Relaxed crystal structures

Hg2CdSe2S (P3m1), relaxed in r2SCAN+rVV10:
{"group": "P3m1", "cell": {"a": 4.274, "c": 10.481}, "sites": [["Cd", "1a", 0, 0, 0], ["Se", "1a", 0, 0, 0.253], ["Hg", "1b", "1/3", "2/3", 0.3436], ["Se", "1b", "1/3", "2/3", 0.5962], ["Hg", "1c", "2/3", "1/3", 0.6874], ["S", "1c", "2/3", "1/3", 0.9315]]}

Hg2CdSeS2 (I-4m2), relaxed in r2SCAN+rVV10:
{"group": "I-4m2", "cell": {"a": 4.22, "c": 17.855}, "sites": [["Cd", "2a", 0, 0, 0], ["S", "4f", 0, 0.5, 0.0791], ["Hg", "4e", 0, 0, 0.3396], ["Se", "2d", 0, 0.5, 0.75]]}
